Relaxed structures from a DFT study of these cases:
- a 2-atom Ag cluster on bare GaN(10-10)
- a single Ag adatom on bare GaN(10-10)
- a 3-atom Ag cluster on bare GaN(10-10)
- a 4-atom Ag cluster on bare GaN(10-10)
- a 5-atom Ag cluster on bare GaN(10-10)
- a 6-atom Ag cluster on bare GaN(10-10)

They can include metastable forms and reference structures, such as a clean host or a free molecule. Learned potentials proposed many of the starting structures, and made any amorphous part.

A slab (Ag5Ga48N48, net moment 1 μB), relaxed in PBEsol with the first 48 atoms held:
101
Lattice="10.8451 0 0 -4.9375 9.0948 0 0 0 27.6" pbc="T T F"
N 8.517 0.959 2
N 0.464 2.475 2
N 3.256 3.991 2
N 6.048 5.507 2
N -2.005 7.022 2
N 0.787 8.538 2
Ga 1.319 0.9 2.248
Ga 4.111 2.416 2.248
Ga 6.903 3.932 2.248
Ga -1.15 5.448 2.248
Ga 1.642 6.964 2.248
Ga 4.434 8.479 2.248
Ga 6.825 0.746 2.797
Ga -1.228 2.262 2.797
Ga 1.564 3.778 2.797
Ga 4.356 5.293 2.797
Ga -3.697 6.809 2.797
Ga -0.904 8.325 2.797
N 3.105 0.939 2.882
N 5.898 2.455 2.882
N -2.156 3.97 2.882
N 0.637 5.486 2.882
N 3.429 7.002 2.882
N -4.624 8.518 2.882
N 7.118 0.207 4.729
N -0.935 1.723 4.729
N 1.857 3.238 4.729
N 4.649 4.754 4.729
N -3.404 6.27 4.729
N -0.612 7.786 4.729
Ga -0.011 0.02 4.779
Ga 2.781 1.536 4.779
Ga 5.573 3.052 4.779
Ga -2.48 4.567 4.779
Ga 0.312 6.083 4.779
Ga 3.105 7.599 4.779
N 1.699 0.199 5.649
Ga 8.215 1.514 5.622
N 4.491 1.715 5.649
Ga 0.162 3.03 5.622
N 7.284 3.231 5.649
Ga 2.955 4.546 5.622
N -0.77 4.747 5.649
Ga 5.747 6.062 5.622
N 2.023 6.263 5.649
Ga -2.306 7.578 5.622
N 4.815 7.778 5.649
Ga 0.486 9.093 5.622
Ga 1.389 0.759 7.503
N 8.525 0.965 7.494
Ga 4.186 2.273 7.511
N 0.46 2.471 7.474
Ga 6.98 3.79 7.508
N 3.25 3.989 7.486
Ga -1.079 5.307 7.498
N 6.054 5.514 7.488
Ga 1.72 6.831 7.5
N -2.004 7.021 7.477
Ga 4.515 8.342 7.515
N 0.782 8.54 7.487
Ga 6.81 0.779 8.358
N 3.08 0.962 8.405
Ga -1.22 2.295 8.403
N 5.881 2.483 8.413
Ga 1.534 3.784 8.376
N -2.164 3.994 8.399
Ga 4.345 5.317 8.352
N 0.63 5.507 8.389
Ga -3.695 6.85 8.388
N 3.41 7.024 8.423
Ga -0.939 8.35 8.377
N -4.635 8.55 8.422
N 1.836 3.202 10.237
Ga 0.307 6.057 10.244
N -3.386 6.257 10.247
N -0.607 7.766 10.236
N 7.133 0.181 10.271
Ga 2.796 1.487 10.309
N -0.894 1.72 10.279
Ga 5.597 3.012 10.347
Ga 8.355 4.531 10.291
N 4.666 4.728 10.263
Ga 3.151 7.592 10.327
Ga -4.922 9.08 10.336
Ga 5.331 0.138 10.883
Ga 8.162 1.662 10.886
Ga 2.887 4.616 10.872
Ga 5.686 6.21 10.882
N 4.477 1.721 11.148
N -0.784 4.756 11.103
N 2.029 6.248 11.129
N 1.727 0.151 11.183
N 7.288 3.233 11.154
Ga -2.305 7.578 11.248
N 4.818 7.782 11.176
Ga 0.139 3.09 11.273
Ag 1.169 1.399 12.884
Ag -1.246 5.914 12.961
Ag 1.479 6.191 13.177
Ag 0.427 3.722 13.851
Ag 0.021 5.975 15.35

A slab (Ag5Ga48N48, net moment 1 μB), relaxed in rev-vdW-DF2 with the first 48 atoms held:
101
Lattice="10.8451 0 0 -4.9375 9.0948 0 0 0 27.6" pbc="T T F"
N 8.517 0.959 2
N 0.464 2.475 2
N 3.256 3.991 2
N 6.048 5.507 2
N -2.005 7.022 2
N 0.787 8.538 2
Ga 1.319 0.9 2.248
Ga 4.111 2.416 2.248
Ga 6.903 3.932 2.248
Ga -1.15 5.448 2.248
Ga 1.642 6.964 2.248
Ga 4.434 8.479 2.248
Ga 6.825 0.746 2.797
Ga -1.228 2.262 2.797
Ga 1.564 3.778 2.797
Ga 4.356 5.293 2.797
Ga -3.697 6.809 2.797
Ga -0.904 8.325 2.797
N 3.105 0.939 2.882
N 5.898 2.455 2.882
N -2.156 3.97 2.882
N 0.637 5.486 2.882
N 3.429 7.002 2.882
N -4.624 8.518 2.882
N 7.118 0.207 4.729
N -0.935 1.723 4.729
N 1.857 3.238 4.729
N 4.649 4.754 4.729
N -3.404 6.27 4.729
N -0.612 7.786 4.729
Ga -0.011 0.02 4.779
Ga 2.781 1.536 4.779
Ga 5.573 3.052 4.779
Ga -2.48 4.567 4.779
Ga 0.312 6.083 4.779
Ga 3.105 7.599 4.779
N 1.699 0.199 5.649
Ga 8.215 1.514 5.622
N 4.491 1.715 5.649
Ga 0.162 3.03 5.622
N 7.284 3.231 5.649
Ga 2.955 4.546 5.622
N -0.77 4.747 5.649
Ga 5.747 6.062 5.622
N 2.023 6.263 5.649
Ga -2.306 7.578 5.622
N 4.815 7.778 5.649
Ga 0.486 9.093 5.622
Ga 1.391 0.755 7.522
N 8.525 0.967 7.51
Ga 4.189 2.271 7.529
N 0.46 2.471 7.491
Ga 6.982 3.787 7.528
N 3.249 3.99 7.502
Ga -1.077 5.303 7.516
N 6.054 5.513 7.501
Ga 1.722 6.827 7.519
N -2.005 7.021 7.491
Ga 4.515 8.339 7.532
N 0.782 8.54 7.501
Ga 6.812 0.775 8.393
N 3.083 0.963 8.439
Ga -1.218 2.29 8.439
Ga 1.537 3.779 8.413
N -2.164 3.994 8.438
Ga 4.347 5.314 8.385
N 0.629 5.506 8.426
Ga -3.694 6.844 8.421
Ga -0.935 8.345 8.411
N 5.882 2.483 8.453
N 3.41 7.025 8.461
N -4.637 8.548 8.455
N 7.133 0.182 10.318
N -0.892 1.723 10.331
N 1.833 3.199 10.291
Ga 8.362 4.528 10.344
N 4.668 4.729 10.307
Ga 0.309 6.052 10.295
N -3.385 6.256 10.291
N -0.609 7.764 10.283
Ga 2.797 1.483 10.355
Ga 5.6 3.009 10.404
Ga 3.151 7.587 10.38
Ga -4.923 9.077 10.381
Ga 5.334 0.128 10.969
Ga 8.167 1.654 10.977
Ga 2.894 4.607 10.951
Ga 5.693 6.201 10.97
N 1.725 0.151 11.236
N 4.473 1.722 11.225
N 7.289 3.238 11.235
N -0.78 4.758 11.179
N 2.028 6.244 11.2
Ga -2.306 7.574 11.316
N 4.817 7.785 11.252
Ga 0.143 3.084 11.355
Ag 1.167 1.37 12.997
Ag -1.276 5.924 13.076
Ag 1.495 6.255 13.288
Ag 0.437 3.731 13.968
Ag 0.023 6.025 15.498

A slab (Ag6Ga48N48), relaxed in r2SCAN+rVV10 with the first 48 atoms held:
102
Lattice="10.8451 0 0 -4.9375 9.0948 0 0 0 27.6" pbc="T T F"
N 8.517 0.959 2
N 0.464 2.475 2
N 3.256 3.991 2
N 6.048 5.507 2
N -2.005 7.022 2
N 0.787 8.538 2
Ga 1.319 0.9 2.248
Ga 4.111 2.416 2.248
Ga 6.903 3.932 2.248
Ga -1.15 5.448 2.248
Ga 1.642 6.964 2.248
Ga 4.434 8.479 2.248
Ga 6.825 0.746 2.797
Ga -1.228 2.262 2.797
Ga 1.564 3.778 2.797
Ga 4.356 5.293 2.797
Ga -3.697 6.809 2.797
Ga -0.904 8.325 2.797
N 3.105 0.939 2.882
N 5.898 2.455 2.882
N -2.156 3.97 2.882
N 0.637 5.486 2.882
N 3.429 7.002 2.882
N -4.624 8.518 2.882
N 7.118 0.207 4.729
N -0.935 1.723 4.729
N 1.857 3.238 4.729
N 4.649 4.754 4.729
N -3.404 6.27 4.729
N -0.612 7.786 4.729
Ga -0.011 0.02 4.779
Ga 2.781 1.536 4.779
Ga 5.573 3.052 4.779
Ga -2.48 4.567 4.779
Ga 0.312 6.083 4.779
Ga 3.105 7.599 4.779
N 1.699 0.199 5.649
Ga 8.215 1.514 5.622
N 4.491 1.715 5.649
Ga 0.162 3.03 5.622
N 7.284 3.231 5.649
Ga 2.955 4.546 5.622
N -0.77 4.747 5.649
Ga 5.747 6.062 5.622
N 2.023 6.263 5.649
Ga -2.306 7.578 5.622
N 4.815 7.778 5.649
Ga 0.486 9.093 5.622
Ga 1.387 0.764 7.507
N 8.53 0.962 7.472
Ga 4.187 2.277 7.499
N 0.458 2.48 7.496
Ga 6.981 3.801 7.507
N 3.259 3.986 7.474
Ga -1.075 5.302 7.506
N 6.047 5.514 7.496
Ga 1.717 6.826 7.493
N -2.015 7.013 7.472
Ga 4.516 8.336 7.506
N 0.787 8.538 7.459
Ga 6.812 0.787 8.329
Ga -0.931 8.358 8.331
N 3.084 0.972 8.392
Ga 9.595 2.285 8.383
N 5.881 2.49 8.392
Ga 1.577 3.8 8.388
N -2.167 3.999 8.429
Ga 4.331 5.295 8.389
N 0.635 5.497 8.389
Ga -3.703 6.839 8.384
N 3.42 7.009 8.39
N 6.202 8.543 8.43
N 7.156 0.167 10.141
N -0.598 7.731 10.142
Ga 0.036 0.003 10.337
Ga 2.783 1.522 10.3
N 9.907 1.702 10.297
Ga 5.585 3.043 10.3
N 1.88 3.257 10.265
Ga 8.354 4.518 10.339
N 4.621 4.746 10.266
Ga 0.361 6.037 10.253
N -3.385 6.257 10.297
Ga 3.116 7.534 10.254
Ga 5.402 0.04 10.877
Ga 0.117 3.149 10.911
Ga 5.673 6.165 10.913
Ga 8.124 1.578 11.052
N 4.524 1.655 11.064
Ga -2.307 7.688 11.054
N 1.725 0.207 11.15
N 7.261 3.214 11.155
N -0.77 4.753 11.177
N 2.014 6.278 11.191
N 4.811 7.783 11.177
Ga 2.936 4.581 11.364
Ag -1.085 6.212 12.894
Ag 1.3 7.599 12.935
Ag 3.763 8.846 12.894
Ag 6.433 1.276 13.218
Ag 3.782 3.025 13.174
Ag -1.131 8.943 13.222

A slab (Ag6Ga48N48), relaxed in r2SCAN+rVV10 with the first 48 atoms held:
102
Lattice="10.8451 0 0 -4.9375 9.0948 0 0 0 27.6" pbc="T T F"
N 8.517 0.959 2
N 0.464 2.475 2
N 3.256 3.991 2
N 6.048 5.507 2
N -2.005 7.022 2
N 0.787 8.538 2
Ga 1.319 0.9 2.248
Ga 4.111 2.416 2.248
Ga 6.903 3.932 2.248
Ga -1.15 5.448 2.248
Ga 1.642 6.964 2.248
Ga 4.434 8.479 2.248
Ga 6.825 0.746 2.797
Ga -1.228 2.262 2.797
Ga 1.564 3.778 2.797
Ga 4.356 5.293 2.797
Ga -3.697 6.809 2.797
Ga -0.904 8.325 2.797
N 3.105 0.939 2.882
N 5.898 2.455 2.882
N -2.156 3.97 2.882
N 0.637 5.486 2.882
N 3.429 7.002 2.882
N -4.624 8.518 2.882
N 7.118 0.207 4.729
N -0.935 1.723 4.729
N 1.857 3.238 4.729
N 4.649 4.754 4.729
N -3.404 6.27 4.729
N -0.612 7.786 4.729
Ga -0.011 0.02 4.779
Ga 2.781 1.536 4.779
Ga 5.573 3.052 4.779
Ga -2.48 4.567 4.779
Ga 0.312 6.083 4.779
Ga 3.105 7.599 4.779
N 1.699 0.199 5.649
Ga 8.215 1.514 5.622
N 4.491 1.715 5.649
Ga 0.162 3.03 5.622
N 7.284 3.231 5.649
Ga 2.955 4.546 5.622
N -0.77 4.747 5.649
Ga 5.747 6.062 5.622
N 2.023 6.263 5.649
Ga -2.306 7.578 5.622
N 4.815 7.778 5.649
Ga 0.486 9.093 5.622
Ga 1.405 0.77 7.492
N 8.514 0.954 7.477
Ga 4.195 2.269 7.517
N 0.457 2.477 7.486
Ga 6.972 3.798 7.503
N 3.261 3.986 7.479
Ga -1.077 5.309 7.503
N 6.056 5.515 7.479
Ga 1.706 6.832 7.495
N -1.999 7.021 7.473
Ga 4.504 8.332 7.493
N 0.779 8.549 7.497
Ga 1.554 3.804 8.349
N -4.627 8.54 8.346
Ga 6.823 0.78 8.385
N 3.085 0.963 8.416
Ga 9.583 2.283 8.361
N 5.897 2.483 8.418
N 8.67 3.992 8.406
Ga 4.351 5.331 8.354
N 0.622 5.506 8.397
Ga -3.69 6.838 8.389
N 3.399 7.027 8.379
Ga -0.939 8.341 8.391
N 9.896 1.689 10.225
N 4.665 4.712 10.212
N -3.36 6.274 10.228
Ga 5.91 9.062 10.195
N 7.143 0.223 10.283
Ga 2.819 1.489 10.332
Ga 5.592 3.004 10.329
N 1.891 3.206 10.256
Ga 8.373 4.547 10.287
Ga 0.348 6.076 10.288
Ga 3.1 7.583 10.283
N -0.621 7.766 10.26
Ga 5.351 0.121 10.897
Ga 0.121 3.088 10.894
Ga 2.901 4.694 10.875
Ga 5.729 6.124 11.005
N 4.82 7.753 10.982
N 1.672 0.191 11.124
N -0.728 4.696 11.094
N 2.027 6.27 11.141
Ga 8.194 1.6 11.18
N 4.499 1.708 11.158
N 7.279 3.268 11.228
Ga -2.323 7.607 11.284
Ag 0.452 0.53 12.924
Ag -1.187 5.892 12.904
Ag 6.593 4.707 12.958
Ag 4.934 7.12 13.313
Ag 8.744 0.704 13.591
Ag -3.274 7.158 13.779

A slab (Ag6Ga48N48, net moment 2 μB), relaxed in r2SCAN+rVV10 with the first 48 atoms held:
102
Lattice="10.8451 0 0 -4.9375 9.0948 0 0 0 27.6" pbc="T T F"
N 8.517 0.959 2
N 0.464 2.475 2
N 3.256 3.991 2
N 6.048 5.507 2
N -2.005 7.022 2
N 0.787 8.538 2
Ga 1.319 0.9 2.248
Ga 4.111 2.416 2.248
Ga 6.903 3.932 2.248
Ga -1.15 5.448 2.248
Ga 1.642 6.964 2.248
Ga 4.434 8.479 2.248
Ga 6.825 0.746 2.797
Ga -1.228 2.262 2.797
Ga 1.564 3.778 2.797
Ga 4.356 5.293 2.797
Ga -3.697 6.809 2.797
Ga -0.904 8.325 2.797
N 3.105 0.939 2.882
N 5.898 2.455 2.882
N -2.156 3.97 2.882
N 0.637 5.486 2.882
N 3.429 7.002 2.882
N -4.624 8.518 2.882
N 7.118 0.207 4.729
N -0.935 1.723 4.729
N 1.857 3.238 4.729
N 4.649 4.754 4.729
N -3.404 6.27 4.729
N -0.612 7.786 4.729
Ga -0.011 0.02 4.779
Ga 2.781 1.536 4.779
Ga 5.573 3.052 4.779
Ga -2.48 4.567 4.779
Ga 0.312 6.083 4.779
Ga 3.105 7.599 4.779
N 1.699 0.199 5.649
Ga 8.215 1.514 5.622
N 4.491 1.715 5.649
Ga 0.162 3.03 5.622
N 7.284 3.231 5.649
Ga 2.955 4.546 5.622
N -0.77 4.747 5.649
Ga 5.747 6.062 5.622
N 2.023 6.263 5.649
Ga -2.306 7.578 5.622
N 4.815 7.778 5.649
Ga 0.486 9.093 5.622
Ga 1.379 0.759 7.498
N 8.52 0.957 7.476
Ga 4.187 2.275 7.492
N 0.452 2.478 7.495
Ga 6.989 3.805 7.498
N 3.257 3.988 7.478
Ga -1.076 5.304 7.505
N 6.052 5.518 7.495
Ga 1.713 6.833 7.494
N -2.005 7.019 7.477
Ga 4.514 8.339 7.505
N 0.785 8.541 7.467
Ga 6.813 0.774 8.364
N 3.084 0.962 8.367
Ga 9.583 2.277 8.391
N 5.889 2.485 8.367
Ga 1.564 3.806 8.372
N -2.165 3.999 8.42
Ga 4.333 5.309 8.372
N 0.631 5.507 8.396
Ga -3.69 6.846 8.392
N 3.414 7.017 8.397
Ga -0.921 8.351 8.364
N 6.201 8.541 8.422
N 7.13 0.18 10.196
Ga 2.75 1.486 10.24
Ga 5.633 3.05 10.241
N 4.648 4.739 10.25
N -0.595 7.76 10.196
N 9.89 1.689 10.285
N 1.869 3.232 10.25
Ga 8.36 4.519 10.332
Ga 0.345 6.048 10.265
N -3.366 6.266 10.284
Ga 3.115 7.554 10.267
Ga -4.907 9.093 10.332
Ga 0.1 3.126 10.893
Ga 5.701 6.166 10.893
Ga 5.392 0.057 11.001
N 4.494 1.71 10.974
N 1.714 0.207 11.142
N 7.267 3.224 11.145
Ga 8.129 1.573 11.161
Ga 2.952 4.551 11.227
N -0.759 4.735 11.162
N 2.038 6.233 11.17
Ga -2.306 7.682 11.16
N 4.817 7.762 11.163
Ag 4.018 2.588 12.937
Ag -1.163 6.133 12.913
Ag 1.381 7.445 12.934
Ag 3.864 8.864 12.915
Ag 6.468 1.063 13.425
Ag -0.977 8.796 13.423

A slab (Ag6Ga48N48), relaxed in r2SCAN+rVV10 with the first 48 atoms held:
102
Lattice="10.8451 0 0 -4.9375 9.0948 0 0 0 27.6" pbc="T T F"
N 8.517 0.959 2
N 0.464 2.475 2
N 3.256 3.991 2
N 6.048 5.507 2
N -2.005 7.022 2
N 0.787 8.538 2
Ga 1.319 0.9 2.248
Ga 4.111 2.416 2.248
Ga 6.903 3.932 2.248
Ga -1.15 5.448 2.248
Ga 1.642 6.964 2.248
Ga 4.434 8.479 2.248
Ga 6.825 0.746 2.797
Ga -1.228 2.262 2.797
Ga 1.564 3.778 2.797
Ga 4.356 5.293 2.797
Ga -3.697 6.809 2.797
Ga -0.904 8.325 2.797
N 3.105 0.939 2.882
N 5.898 2.455 2.882
N -2.156 3.97 2.882
N 0.637 5.486 2.882
N 3.429 7.002 2.882
N -4.624 8.518 2.882
N 7.118 0.207 4.729
N -0.935 1.723 4.729
N 1.857 3.238 4.729
N 4.649 4.754 4.729
N -3.404 6.27 4.729
N -0.612 7.786 4.729
Ga -0.011 0.02 4.779
Ga 2.781 1.536 4.779
Ga 5.573 3.052 4.779
Ga -2.48 4.567 4.779
Ga 0.312 6.083 4.779
Ga 3.105 7.599 4.779
N 1.699 0.199 5.649
Ga 8.215 1.514 5.622
N 4.491 1.715 5.649
Ga 0.162 3.03 5.622
N 7.284 3.231 5.649
Ga 2.955 4.546 5.622
N -0.77 4.747 5.649
Ga 5.747 6.062 5.622
N 2.023 6.263 5.649
Ga -2.306 7.578 5.622
N 4.815 7.778 5.649
Ga 0.486 9.093 5.622
Ga 1.386 0.765 7.506
N 8.529 0.961 7.472
Ga 4.186 2.278 7.498
N 0.459 2.481 7.494
Ga 6.98 3.802 7.506
N 3.258 3.986 7.473
Ga -1.075 5.303 7.505
N 6.046 5.514 7.494
Ga 1.717 6.826 7.493
N -2.014 7.013 7.471
Ga 4.515 8.337 7.505
N 0.787 8.538 7.46
Ga 6.812 0.785 8.331
Ga -0.931 8.357 8.331
N 3.086 0.971 8.393
Ga 9.596 2.283 8.382
N 5.881 2.489 8.393
Ga 1.577 3.8 8.389
N -2.167 3.999 8.429
Ga 4.33 5.294 8.389
N 0.635 5.498 8.39
Ga -3.703 6.839 8.381
N 3.421 7.01 8.39
N 6.204 8.543 8.429
N 7.156 0.167 10.144
N -0.601 7.731 10.143
Ga 0.036 0.004 10.335
Ga 2.775 1.52 10.294
N 9.907 1.701 10.288
Ga 5.589 3.048 10.293
N 1.878 3.257 10.264
Ga 8.354 4.519 10.334
N 4.622 4.747 10.264
Ga 0.36 6.037 10.253
N -3.385 6.261 10.288
Ga 3.117 7.534 10.253
Ga 5.405 0.03 10.887
Ga 0.117 3.146 10.91
Ga 5.674 6.164 10.909
Ga 8.125 1.577 11.055
N 4.526 1.652 11.062
Ga -2.312 7.686 11.053
N 1.723 0.208 11.157
N 7.264 3.216 11.156
N -0.771 4.751 11.176
N 2.014 6.279 11.192
N 4.812 7.782 11.176
Ga 2.936 4.58 11.39
Ag -1.097 6.201 12.889
Ag 1.304 7.583 12.931
Ag 3.77 8.843 12.889
Ag 3.852 2.89 13.07
Ag 6.438 1.252 13.241
Ag -1.12 8.924 13.238

A slab (Ag6Ga48N48), relaxed in r2SCAN+rVV10 with the first 48 atoms held:
102
Lattice="10.8451 0 0 -4.9375 9.0948 0 0 0 27.6" pbc="T T F"
N 8.517 0.959 2
N 0.464 2.475 2
N 3.256 3.991 2
N 6.048 5.507 2
N -2.005 7.022 2
N 0.787 8.538 2
Ga 1.319 0.9 2.248
Ga 4.111 2.416 2.248
Ga 6.903 3.932 2.248
Ga -1.15 5.448 2.248
Ga 1.642 6.964 2.248
Ga 4.434 8.479 2.248
Ga 6.825 0.746 2.797
Ga -1.228 2.262 2.797
Ga 1.564 3.778 2.797
Ga 4.356 5.293 2.797
Ga -3.697 6.809 2.797
Ga -0.904 8.325 2.797
N 3.105 0.939 2.882
N 5.898 2.455 2.882
N -2.156 3.97 2.882
N 0.637 5.486 2.882
N 3.429 7.002 2.882
N -4.624 8.518 2.882
N 7.118 0.207 4.729
N -0.935 1.723 4.729
N 1.857 3.238 4.729
N 4.649 4.754 4.729
N -3.404 6.27 4.729
N -0.612 7.786 4.729
Ga -0.011 0.02 4.779
Ga 2.781 1.536 4.779
Ga 5.573 3.052 4.779
Ga -2.48 4.567 4.779
Ga 0.312 6.083 4.779
Ga 3.105 7.599 4.779
N 1.699 0.199 5.649
Ga 8.215 1.514 5.622
N 4.491 1.715 5.649
Ga 0.162 3.03 5.622
N 7.284 3.231 5.649
Ga 2.955 4.546 5.622
N -0.77 4.747 5.649
Ga 5.747 6.062 5.622
N 2.023 6.263 5.649
Ga -2.306 7.578 5.622
N 4.815 7.778 5.649
Ga 0.486 9.093 5.622
Ga 1.393 0.764 7.501
N 8.513 0.957 7.473
Ga 4.183 2.267 7.498
N 0.451 2.473 7.488
Ga 6.986 3.79 7.498
N 3.253 3.986 7.48
Ga -1.067 5.307 7.51
N 6.05 5.506 7.482
Ga 1.71 6.831 7.503
N -1.997 7.024 7.477
Ga 4.505 8.346 7.5
N 0.797 8.548 7.477
Ga 4.337 5.323 8.339
Ga -3.704 6.841 8.344
Ga 6.822 0.774 8.405
N 3.087 0.967 8.398
Ga 9.577 2.272 8.389
N 5.885 2.478 8.372
Ga 1.541 3.804 8.352
N -2.169 3.994 8.4
N 0.633 5.514 8.417
N 3.414 7.024 8.403
Ga -0.902 8.364 8.363
N 6.206 8.539 8.395
N 7.139 0.221 10.239
Ga 5.588 2.977 10.242
N 4.652 4.711 10.232
N -3.369 6.239 10.242
N -0.599 7.763 10.215
Ga 0.023 0.012 10.289
Ga 2.799 1.5 10.313
N 9.895 1.698 10.257
N 1.868 3.221 10.259
Ga -2.436 4.525 10.301
Ga 0.315 6.059 10.339
Ga 3.1 7.601 10.284
Ga 0.074 3.151 10.887
Ga 2.875 4.69 10.892
Ga 5.713 6.125 10.892
Ga -2.361 7.724 10.878
Ga 5.399 0.035 11.117
N 1.697 0.199 11.139
N 4.492 1.711 11.091
N 7.272 3.234 11.092
N -0.765 4.741 11.147
N 4.851 7.725 11.085
N 2.027 6.291 11.197
Ga 8.19 1.544 11.293
Ag 4.279 8.851 12.888
Ag 6.498 3.651 13.071
Ag 1.436 7.894 13.099
Ag 4.867 1.215 13.362
Ag 7.471 1.271 14.032
Ag 5.634 2.836 15.416

A slab (Ag6Ga48N48, net moment 1.5 μB), relaxed in PBEsol with the first 48 atoms held:
102
Lattice="10.8451 0 0 -4.9375 9.0948 0 0 0 27.6" pbc="T T F"
N 8.517 0.959 2
N 0.464 2.475 2
N 3.256 3.991 2
N 6.048 5.507 2
N -2.005 7.022 2
N 0.787 8.538 2
Ga 1.319 0.9 2.248
Ga 4.111 2.416 2.248
Ga 6.903 3.932 2.248
Ga -1.15 5.448 2.248
Ga 1.642 6.964 2.248
Ga 4.434 8.479 2.248
Ga 6.825 0.746 2.797
Ga -1.228 2.262 2.797
Ga 1.564 3.778 2.797
Ga 4.356 5.293 2.797
Ga -3.697 6.809 2.797
Ga -0.904 8.325 2.797
N 3.105 0.939 2.882
N 5.898 2.455 2.882
N -2.156 3.97 2.882
N 0.637 5.486 2.882
N 3.429 7.002 2.882
N -4.624 8.518 2.882
N 7.118 0.207 4.729
N -0.935 1.723 4.729
N 1.857 3.238 4.729
N 4.649 4.754 4.729
N -3.404 6.27 4.729
N -0.612 7.786 4.729
Ga -0.011 0.02 4.779
Ga 2.781 1.536 4.779
Ga 5.573 3.052 4.779
Ga -2.48 4.567 4.779
Ga 0.312 6.083 4.779
Ga 3.105 7.599 4.779
N 1.699 0.199 5.649
Ga 8.215 1.514 5.622
N 4.491 1.715 5.649
Ga 0.162 3.03 5.622
N 7.284 3.231 5.649
Ga 2.955 4.546 5.622
N -0.77 4.747 5.649
Ga 5.747 6.062 5.622
N 2.023 6.263 5.649
Ga -2.306 7.578 5.622
N 4.815 7.778 5.649
Ga 0.486 9.093 5.622
Ga 1.378 0.759 7.503
N 8.521 0.958 7.48
Ga 4.186 2.276 7.495
N 0.452 2.478 7.499
Ga 6.989 3.805 7.503
N 3.257 3.989 7.482
Ga -1.075 5.304 7.51
N 6.052 5.518 7.499
Ga 1.714 6.831 7.498
N -2.006 7.018 7.48
Ga 4.514 8.338 7.51
N 0.786 8.54 7.468
Ga 6.811 0.773 8.365
N 3.085 0.964 8.377
Ga 9.585 2.277 8.399
N 5.888 2.485 8.377
Ga 1.564 3.804 8.381
N -2.164 4.001 8.436
Ga 4.334 5.308 8.381
N 0.632 5.506 8.409
Ga -3.692 6.845 8.399
N 3.415 7.016 8.409
Ga -0.92 8.352 8.365
N 6.2 8.542 8.435
N 7.13 0.174 10.195
N -0.591 7.757 10.195
Ga 0.032 0 10.346
Ga 2.747 1.486 10.252
N 9.891 1.69 10.3
Ga 5.633 3.053 10.252
N 1.869 3.233 10.263
Ga 8.358 4.52 10.346
N 4.647 4.742 10.263
Ga 0.349 6.047 10.28
N -3.366 6.268 10.301
Ga 3.115 7.548 10.28
Ga 0.098 3.132 10.907
Ga 5.697 6.171 10.907
Ga 5.396 0.05 11.012
N 4.496 1.706 10.989
N 1.715 0.208 11.165
Ga 8.121 1.568 11.154
N 7.267 3.222 11.164
N -0.764 4.744 11.196
N 2.04 6.23 11.204
Ga -2.3 7.687 11.155
N 4.814 7.773 11.196
Ga 2.959 4.538 11.265
Ag 4.024 2.578 12.932
Ag -1.116 6.154 12.897
Ag 1.376 7.456 12.923
Ag 3.825 8.836 12.897
Ag 6.459 1.057 13.417
Ag -0.965 8.802 13.417

A slab (Ag6Ga48N48, net moment 1.5 μB), relaxed in rev-vdW-DF2 with the first 48 atoms held:
102
Lattice="10.8451 0 0 -4.9375 9.0948 0 0 0 27.6" pbc="T T F"
N 8.517 0.959 2
N 0.464 2.475 2
N 3.256 3.991 2
N 6.048 5.507 2
N -2.005 7.022 2
N 0.787 8.538 2
Ga 1.319 0.9 2.248
Ga 4.111 2.416 2.248
Ga 6.903 3.932 2.248
Ga -1.15 5.448 2.248
Ga 1.642 6.964 2.248
Ga 4.434 8.479 2.248
Ga 6.825 0.746 2.797
Ga -1.228 2.262 2.797
Ga 1.564 3.778 2.797
Ga 4.356 5.293 2.797
Ga -3.697 6.809 2.797
Ga -0.904 8.325 2.797
N 3.105 0.939 2.882
N 5.898 2.455 2.882
N -2.156 3.97 2.882
N 0.637 5.486 2.882
N 3.429 7.002 2.882
N -4.624 8.518 2.882
N 7.118 0.207 4.729
N -0.935 1.723 4.729
N 1.857 3.238 4.729
N 4.649 4.754 4.729
N -3.404 6.27 4.729
N -0.612 7.786 4.729
Ga -0.011 0.02 4.779
Ga 2.781 1.536 4.779
Ga 5.573 3.052 4.779
Ga -2.48 4.567 4.779
Ga 0.312 6.083 4.779
Ga 3.105 7.599 4.779
N 1.699 0.199 5.649
Ga 8.215 1.514 5.622
N 4.491 1.715 5.649
Ga 0.162 3.03 5.622
N 7.284 3.231 5.649
Ga 2.955 4.546 5.622
N -0.77 4.747 5.649
Ga 5.747 6.062 5.622
N 2.023 6.263 5.649
Ga -2.306 7.578 5.622
N 4.815 7.778 5.649
Ga 0.486 9.093 5.622
Ga 1.383 0.757 7.521
N 8.52 0.958 7.496
Ga 4.189 2.272 7.515
N 0.454 2.479 7.512
Ga 6.988 3.8 7.521
N 3.257 3.989 7.495
Ga -1.074 5.301 7.527
N 6.05 5.517 7.512
Ga 1.716 6.827 7.516
N -2.006 7.019 7.496
Ga 4.516 8.335 7.527
N 0.786 8.541 7.487
Ga 6.814 0.769 8.403
N 3.086 0.963 8.42
Ga 9.59 2.274 8.429
N 5.887 2.484 8.42
Ga 1.568 3.8 8.416
Ga 4.336 5.302 8.417
N 0.631 5.506 8.443
Ga -3.692 6.839 8.429
N 3.415 7.017 8.444
Ga -0.918 8.347 8.403
N -2.165 4 8.468
N 6.201 8.542 8.468
N 7.135 0.178 10.255
Ga 2.756 1.488 10.311
N 9.891 1.689 10.342
Ga 5.627 3.047 10.312
N 1.874 3.238 10.31
N 4.64 4.74 10.31
Ga 0.35 6.041 10.328
N -3.366 6.268 10.342
Ga 3.119 7.545 10.328
N -0.597 7.755 10.255
Ga 8.362 4.517 10.391
Ga -4.905 9.09 10.391
Ga 0.109 3.119 10.991
Ga 5.7 6.155 10.992
Ga 5.396 0.047 11.077
N 4.497 1.704 11.085
N 1.709 0.217 11.239
Ga 8.128 1.574 11.222
N 7.264 3.233 11.241
Ga -2.309 7.683 11.221
N -0.762 4.741 11.259
N 2.034 6.241 11.266
N 4.815 7.77 11.26
Ga 2.957 4.54 11.357
Ag -1.162 6.108 13.022
Ag 1.383 7.436 13.039
Ag 3.882 8.848 13.023
Ag 3.99 2.633 13.062
Ag 6.484 1.066 13.563
Ag -0.991 8.782 13.563
